Relaxed structures from a DFT study of the Σ29 (423)[11-2] symmetric tilt grain boundary in fcc Cu

They can include metastable forms and reference structures, such as a clean host or a free molecule. Learned potentials proposed many of the starting structures, and made any amorphous part.

One form of the boundary (Cu74), relaxed in r2SCAN:
74
Lattice="4.3793 0 0 1.4598 7.861 0 0 0 25.1275" pbc="T T T"
Cu 2.563 5.227 0.129
Cu 4.763 4.002 0.442
Cu 2.557 2.783 0.76
Cu 0.353 1.531 1.096
Cu 2.568 0.335 1.357
Cu 1.788 6.973 1.768
Cu 4.024 5.727 2.16
Cu 1.831 4.571 2.474
Cu 4.049 3.293 2.722
Cu 1.807 2.062 3.041
Cu 4.008 0.915 3.537
Cu 3.3 7.578 3.534
Cu 2.571 3.647 4.583
Cu 4.738 4.845 4.581
Cu 2.537 5.993 5.076
Cu 4.779 7.224 5.396
Cu 1.101 0.641 5.644
Cu 3.294 1.796 5.958
Cu 1.058 3.042 6.349
Cu 3.298 4.266 6.76
Cu 1.083 5.462 7.022
Cu 3.287 6.714 7.358
Cu 4.033 0.072 7.675
Cu 1.833 1.297 7.989
Cu 4.012 2.496 8.344
Cu 1.814 3.72 8.699
Cu 4.013 4.947 9.042
Cu 1.825 6.16 9.336
Cu 4.024 7.396 9.658
Cu 0.375 0.75 9.998
Cu 2.555 1.965 10.341
Cu 4.734 3.18 10.684
Cu 2.545 4.396 11.023
Cu 4.744 5.631 11.345
Cu 2.556 6.845 11.639
Cu 3.295 0.21 11.982
Cu 1.097 1.434 12.337
Cu 3.276 2.634 12.692
Cu 1.076 3.859 13.006
Cu 3.282 5.078 13.323
Cu 5.486 6.33 13.66
Cu 3.271 7.526 13.921
Cu 4.051 0.888 14.332
Cu 1.815 2.134 14.723
Cu 4.008 3.29 15.038
Cu 1.79 4.568 15.286
Cu 4.032 5.799 15.605
Cu 2.539 0.283 16.098
Cu 1.831 6.946 16.101
Cu 1.101 3.016 17.144
Cu 3.268 4.214 17.147
Cu 3.302 1.868 17.64
Cu 1.06 0.637 17.96
Cu 4.738 7.22 18.207
Cu 2.545 6.065 18.522
Cu 4.781 4.819 18.913
Cu 2.541 3.595 19.324
Cu 4.756 2.399 19.585
Cu 2.552 1.147 19.922
Cu 1.806 7.789 20.239
Cu 4.006 6.564 20.553
Cu 1.827 5.365 20.908
Cu 4.025 4.141 21.263
Cu 1.826 2.914 21.606
Cu 4.014 1.701 21.9
Cu 1.815 0.465 22.222
Cu 5.464 7.111 22.562
Cu 3.284 5.896 22.904
Cu 1.105 4.681 23.247
Cu 3.294 3.465 23.587
Cu 1.095 2.23 23.909
Cu 3.283 1.016 24.203
Cu 2.544 7.651 24.546
Cu 4.742 6.427 24.901

One form of the boundary (Cu72), relaxed in r2SCAN:
72
Lattice="4.3793 0 0 1.4598 7.861 0 0 0 24.4248" pbc="T T T"
Cu 4.384 5.288 0.164
Cu 2.199 4.078 0.507
Cu 4.385 2.849 0.831
Cu 2.19 1.625 1.134
Cu 4.369 0.402 1.466
Cu 3.647 7.04 1.817
Cu 1.467 5.842 2.171
Cu 3.667 4.619 2.492
Cu 1.465 3.401 2.809
Cu 3.641 2.15 3.14
Cu 1.473 0.952 3.405
Cu 5.071 7.59 3.813
Cu 2.93 6.347 4.203
Cu 5.116 5.193 4.516
Cu 2.958 3.913 4.771
Cu 0.714 2.681 5.087
Cu 0.744 0.338 5.576
Cu 2.913 1.538 5.575
Cu 1.474 4.268 6.621
Cu 3.643 5.468 6.622
Cu 1.444 6.612 7.11
Cu 3.688 7.843 7.426
Cu 4.386 1.262 7.682
Cu 2.2 2.417 7.994
Cu 4.342 3.659 8.384
Cu 2.203 4.882 8.792
Cu 4.371 6.081 9.057
Cu 2.195 7.332 9.388
Cu 2.937 0.688 9.705
Cu 0.737 1.912 10.026
Cu 2.917 3.11 10.381
Cu 5.098 4.332 10.732
Cu 2.92 5.556 11.064
Cu 5.115 6.779 11.366
Cu 1.469 0.148 11.69
Cu 3.655 1.358 12.033
Cu 1.455 2.573 12.376
Cu 3.64 3.783 12.719
Cu 1.454 5.012 13.044
Cu 3.649 6.236 13.346
Cu 1.47 7.459 13.678
Cu 2.192 0.821 14.029
Cu 4.372 2.019 14.384
Cu 2.172 3.242 14.704
Cu 4.374 4.46 15.022
Cu 2.198 5.711 15.353
Cu 4.366 6.909 15.617
Cu 0.768 0.271 16.025
Cu 2.909 1.514 16.415
Cu 0.723 2.668 16.728
Cu 2.881 3.948 16.983
Cu 5.125 5.18 17.299
Cu 2.926 6.323 17.788
Cu 5.095 7.523 17.789
Cu 2.196 2.393 18.834
Cu 4.365 3.593 18.833
Cu 4.395 1.249 19.323
Cu 2.151 0.018 19.639
Cu 1.453 6.599 19.894
Cu 3.639 5.444 20.207
Cu 1.497 4.202 20.597
Cu 3.636 2.979 21.005
Cu 1.468 1.78 21.269
Cu 3.644 0.529 21.6
Cu 2.902 7.173 21.918
Cu 5.102 5.949 22.238
Cu 2.922 4.751 22.593
Cu 0.741 3.529 22.944
Cu 2.919 2.305 23.276
Cu 0.724 1.082 23.578
Cu 4.37 7.713 23.903
Cu 2.184 6.503 24.246

One form of the boundary (Cu70), relaxed in r2SCAN:
70
Lattice="4.3793 0 0 1.4598 7.861 0 0 0 23.7717" pbc="T T T"
Cu 2.986 5.687 0.177
Cu 5.143 4.445 0.55
Cu 2.954 3.206 0.877
Cu 0.778 2.007 1.237
Cu 2.956 0.796 1.568
Cu 2.227 7.43 1.885
Cu 4.482 6.216 2.263
Cu 2.296 5.022 2.398
Cu 4.361 3.741 2.86
Cu 2.196 2.561 3.343
Cu 4.383 1.347 3.541
Cu 2.125 0.094 3.824
Cu 1.446 4.602 4.497
Cu 3.622 5.631 4.514
Cu 1.392 7.036 4.721
Cu 3.016 1.387 5.56
Cu 0.803 2.55 5.666
Cu 2.986 3.786 6.141
Cu 5.035 5.093 6.602
Cu 2.845 6.283 6.749
Cu 5.066 7.487 7.126
Cu 1.411 0.834 7.401
Cu 3.643 2.063 7.808
Cu 1.426 3.268 8.095
Cu 3.594 4.501 8.488
Cu 1.43 5.734 8.826
Cu 3.607 6.945 9.1
Cu 4.345 0.3 9.451
Cu 2.144 1.511 9.756
Cu 4.345 2.737 10.12
Cu 2.144 3.954 10.444
Cu 4.339 5.182 10.785
Cu 2.15 6.402 11.127
Cu 4.332 7.609 11.441
Cu 0.681 0.972 11.784
Cu 2.853 2.174 12.062
Cu 0.696 3.416 12.436
Cu 2.885 4.655 12.763
Cu 5.061 5.854 13.123
Cu 2.883 7.065 13.454
Cu 3.612 0.431 13.77
Cu 1.357 1.645 14.149
Cu 3.543 2.839 14.284
Cu 1.478 4.12 14.746
Cu 3.643 5.3 15.229
Cu 1.456 6.514 15.427
Cu 3.714 7.767 15.71
Cu 2.217 2.23 16.399
Cu 4.393 3.259 16.383
Cu 4.447 0.825 16.607
Cu 2.823 6.474 17.446
Cu 5.036 5.311 17.552
Cu 2.853 4.075 18.027
Cu 0.804 2.768 18.488
Cu 2.994 1.578 18.634
Cu 0.773 0.374 19.012
Cu 4.428 7.027 19.286
Cu 2.196 5.798 19.694
Cu 4.413 4.593 19.981
Cu 2.245 3.36 20.374
Cu 4.409 2.127 20.712
Cu 2.232 0.916 20.986
Cu 1.494 7.561 21.336
Cu 3.695 6.35 21.641
Cu 1.494 5.124 22.006
Cu 3.695 3.907 22.33
Cu 1.5 2.679 22.671
Cu 3.689 1.459 23.013
Cu 1.507 0.252 23.327
Cu 5.158 6.889 23.67

One form of the boundary (Cu146), relaxed in r2SCAN:
146
Lattice="8.7585 0 0 -2.9195 7.861 0 0 0 24.7826" pbc="T T T"
Cu -1.088 5.831 0.083
Cu 3.294 5.821 0.063
Cu 1.102 4.617 0.418
Cu 5.488 4.596 0.422
Cu -1.075 3.395 0.761
Cu 3.289 3.372 0.764
Cu 5.49 2.141 1.092
Cu 1.104 2.172 1.101
Cu 3.286 0.936 1.439
Cu 7.687 0.956 1.359
Cu 2.564 7.573 1.703
Cu -1.827 7.592 1.764
Cu 0.356 6.363 2.095
Cu 4.758 6.35 2.06
Cu 2.561 5.135 2.38
Cu -1.81 5.165 2.41
Cu 4.751 3.896 2.714
Cu 0.364 3.942 2.759
Cu 2.56 2.685 3.123
Cu 6.956 2.711 3.087
Cu 0.396 1.493 3.426
Cu 4.772 1.458 3.419
Cu 6.987 0.292 3.61
Cu 2.551 0.235 3.783
Cu 1.802 6.89 4.021
Cu -2.555 6.915 4.107
Cu 4.01 5.643 4.357
Cu -0.385 5.706 4.536
Cu 6.179 4.505 4.649
Cu 1.803 4.51 4.687
Cu -0.287 3.209 5.111
Cu 4.075 3.209 5.051
Cu 1.868 1.861 5.512
Cu 6.258 2.038 5.481
Cu 4.072 0.799 5.719
Cu 8.449 0.78 5.726
Cu 3.363 7.497 5.737
Cu -1.898 6.414 6.531
Cu 4.653 5.03 6.726
Cu 2.52 3.764 6.777
Cu 6.862 3.973 6.799
Cu 0.317 4.93 6.831
Cu 2.448 6.094 7.316
Cu 0.278 7.293 7.482
Cu 4.771 7.324 7.637
Cu 1.091 0.739 7.751
Cu 5.462 0.702 7.794
Cu 3.274 1.862 8.045
Cu 7.644 1.944 7.983
Cu 1.044 3.116 8.522
Cu 5.407 3.103 8.467
Cu -1.081 4.351 8.939
Cu 3.3 4.351 8.924
Cu 5.498 5.526 9.097
Cu 1.053 5.553 9.212
Cu -1.142 6.789 9.42
Cu 3.293 6.784 9.548
Cu 4.01 0.137 9.78
Cu 8.408 0.174 9.826
Cu 1.828 1.366 10.109
Cu 6.211 1.367 10.11
Cu -0.379 2.572 10.487
Cu 4.003 2.554 10.467
Cu 1.809 3.8 10.844
Cu 6.177 3.788 10.822
Cu -0.384 5.034 11.191
Cu 4.019 5.016 11.18
Cu 6.189 6.233 11.444
Cu 1.821 6.245 11.502
Cu -0.375 7.47 11.764
Cu 4.021 7.467 11.829
Cu 0.365 0.826 12.137
Cu 4.748 0.815 12.127
Cu 2.545 2.04 12.454
Cu 6.927 2.03 12.474
Cu 4.737 3.244 12.809
Cu 0.351 3.265 12.814
Cu 2.55 4.489 13.156
Cu 6.914 4.466 13.153
Cu 0.349 5.72 13.484
Cu 4.735 5.689 13.493
Cu -1.848 6.905 13.751
Cu 2.553 6.925 13.83
Cu 3.276 0.288 14.094
Cu 7.666 0.269 14.156
Cu 1.081 1.511 14.452
Cu 5.483 1.498 14.486
Cu 3.278 2.726 14.772
Cu 7.649 2.696 14.802
Cu 1.088 3.965 15.105
Cu 5.475 3.919 15.151
Cu -1.117 5.15 15.478
Cu 3.279 5.176 15.515
Cu 1.067 6.403 15.81
Cu 5.443 6.368 15.817
Cu -1.148 7.569 16.001
Cu 3.288 7.627 16.175
Cu 4.037 0.971 16.413
Cu 8.394 0.946 16.499
Cu 1.829 2.218 16.749
Cu 6.224 2.155 16.927
Cu -0.34 3.356 17.041
Cu 4.036 3.351 17.079
Cu 1.764 4.652 17.442
Cu 6.126 4.652 17.502
Cu -0.419 5.823 17.872
Cu 3.971 6 17.903
Cu 2.476 0.364 18.128
Cu -2.61 7.081 18.117
Cu 1.767 7.062 18.111
Cu 7.737 1.447 18.922
Cu 1.186 2.831 19.117
Cu 5.522 2.931 19.223
Cu -1.023 3.888 19.19
Cu 3.319 4.097 19.168
Cu 3.391 1.767 19.707
Cu 5.561 0.568 19.874
Cu 1.068 0.537 20.028
Cu 4.748 7.122 20.142
Cu 0.377 7.159 20.185
Cu -1.805 5.918 20.374
Cu 2.565 5.999 20.436
Cu 4.795 4.745 20.913
Cu 0.432 4.758 20.858
Cu 2.539 3.51 21.315
Cu 6.92 3.51 21.33
Cu 0.341 2.335 21.488
Cu 4.786 2.308 21.603
Cu 6.981 1.072 21.811
Cu 2.546 1.077 21.94
Cu -2.569 7.687 22.218
Cu 1.829 7.724 22.171
Cu -0.372 6.494 22.501
Cu 4.011 6.495 22.5
Cu 1.836 5.307 22.858
Cu 6.218 5.289 22.878
Cu -0.338 4.073 23.214
Cu 4.03 4.061 23.236
Cu 1.82 2.845 23.572
Cu 6.223 2.827 23.582
Cu -0.35 1.628 23.835
Cu 4.018 1.616 23.893
Cu 1.818 0.394 24.22
Cu 6.214 0.391 24.155
Cu 1.091 7.046 24.519
Cu 5.474 7.035 24.528

One form of the boundary (Cu72), relaxed in r2SCAN:
72
Lattice="4.3793 0 0 1.4598 7.861 0 0 0 24.4233" pbc="T T T"
Cu 3.319 4.771 0.156
Cu 1.136 3.565 0.497
Cu 3.333 2.343 0.834
Cu 1.158 1.135 1.123
Cu 4.769 7.759 1.476
Cu 2.576 6.513 1.806
Cu 4.779 5.316 2.169
Cu 2.584 4.107 2.501
Cu 4.774 2.881 2.823
Cu 2.648 1.667 3.198
Cu 0.456 0.467 3.333
Cu 3.985 7.05 3.783
Cu 1.82 5.871 4.271
Cu 4.009 4.658 4.479
Cu 1.751 3.405 4.761
Cu 3.982 0.042 5.43
Cu 1.78 1.075 5.437
Cu 3.933 2.478 5.643
Cu 2.635 4.713 6.486
Cu 4.804 5.867 6.608
Cu 2.613 7.113 7.076
Cu 3.206 0.561 7.531
Cu 1.022 1.753 7.673
Cu 3.249 2.958 8.049
Cu 1.051 4.162 8.34
Cu 3.272 5.389 8.735
Cu 5.438 6.595 9.031
Cu 3.229 7.829 9.418
Cu 3.989 1.202 9.75
Cu 1.791 2.416 10.023
Cu 3.987 3.63 10.375
Cu 1.784 4.844 10.703
Cu 3.973 6.06 11.042
Cu 1.781 7.28 11.38
Cu 2.519 0.653 11.706
Cu 4.722 1.873 12.043
Cu 2.52 3.09 12.368
Cu 4.703 4.296 12.708
Cu 2.506 5.518 13.046
Cu 4.681 6.726 13.335
Cu 1.07 0.102 13.687
Cu 3.263 1.348 14.017
Cu 1.06 2.545 14.38
Cu 3.255 3.754 14.712
Cu 1.065 4.98 15.035
Cu 3.191 6.194 15.41
Cu 5.383 7.394 15.545
Cu 1.854 0.811 15.995
Cu 4.019 1.99 16.483
Cu 1.83 3.203 16.691
Cu 4.088 4.456 16.973
Cu 4.059 6.786 17.649
Cu 1.857 7.819 17.642
Cu 1.906 5.383 17.854
Cu 3.204 3.148 18.698
Cu 1.035 1.994 18.82
Cu 3.226 0.748 19.287
Cu 2.633 7.3 19.743
Cu 4.817 6.108 19.885
Cu 2.59 4.903 20.261
Cu 4.788 3.699 20.552
Cu 2.567 2.472 20.947
Cu 0.401 1.266 21.243
Cu 2.61 0.032 21.629
Cu 1.85 6.659 21.962
Cu 4.048 5.445 22.234
Cu 1.852 4.231 22.587
Cu 4.055 3.017 22.915
Cu 1.866 1.801 23.254
Cu 4.058 0.581 23.592
Cu 3.32 7.208 23.918
Cu 1.117 5.988 24.254

The cleaved cell (Cu72), relaxed in r2SCAN:
72
Lattice="4.3793 0 0 1.4598 7.861 0 0 0 37.4248" pbc="T T F"
Cu 1.452 4.261 6.953
Cu 3.642 5.432 7.219
Cu 1.46 6.641 7.503
Cu 3.656 7.842 7.82
Cu 4.387 1.192 8.121
Cu 2.184 2.401 8.419
Cu 4.349 3.596 8.756
Cu 2.191 4.84 9.152
Cu 4.385 6.078 9.481
Cu 2.197 7.311 9.793
Cu 2.93 0.68 10.104
Cu 0.738 1.894 10.441
Cu 2.923 3.104 10.787
Cu 5.102 4.322 11.12
Cu 2.916 5.544 11.441
Cu 5.118 6.778 11.77
Cu 1.474 0.141 12.097
Cu 3.658 1.356 12.436
Cu 1.458 2.572 12.775
Cu 3.647 3.784 13.12
Cu 1.46 5.013 13.44
Cu 3.655 6.231 13.736
Cu 1.48 7.464 14.079
Cu 2.203 0.826 14.43
Cu 4.383 2.023 14.789
Cu 2.183 3.246 15.105
Cu 4.389 4.465 15.423
Cu 2.211 5.719 15.748
Cu 4.378 6.915 16.012
Cu 0.784 0.279 16.427
Cu 2.921 1.525 16.818
Cu 0.734 2.677 17.139
Cu 2.898 3.961 17.377
Cu 5.147 5.193 17.698
Cu 2.945 6.339 18.187
Cu 5.109 7.537 18.186
Cu 2.205 2.428 19.243
Cu 4.369 3.626 19.242
Cu 4.405 1.277 19.712
Cu 2.161 0.043 20.037
Cu 1.462 6.621 20.294
Cu 3.648 5.471 20.616
Cu 1.508 4.224 21.001
Cu 3.641 2.996 21.413
Cu 1.472 1.799 21.672
Cu 3.652 0.548 21.997
Cu 2.908 7.192 22.32
Cu 5.109 5.968 22.641
Cu 2.927 4.77 22.997
Cu 0.743 3.546 23.345
Cu 2.917 2.313 23.686
Cu 0.723 1.096 23.983
Cu 4.371 7.729 24.305
Cu 2.182 6.517 24.651
Cu 4.382 5.301 24.99
Cu 2.197 4.085 25.327
Cu 4.38 2.861 25.653
Cu 2.179 1.627 25.983
Cu 4.366 0.406 26.305
Cu 3.647 7.05 26.639
Cu 1.461 5.839 26.984
Cu 3.653 4.625 27.32
Cu 1.459 3.395 27.631
Cu 3.647 2.162 27.943
Cu 1.453 0.924 28.273
Cu 5.072 7.541 28.669
Cu 2.906 6.347 29.006
Cu 5.11 5.137 29.303
Cu 2.919 3.926 29.605
Cu 0.722 2.726 29.921
Cu 2.905 1.516 30.205
Cu 0.715 0.345 30.471
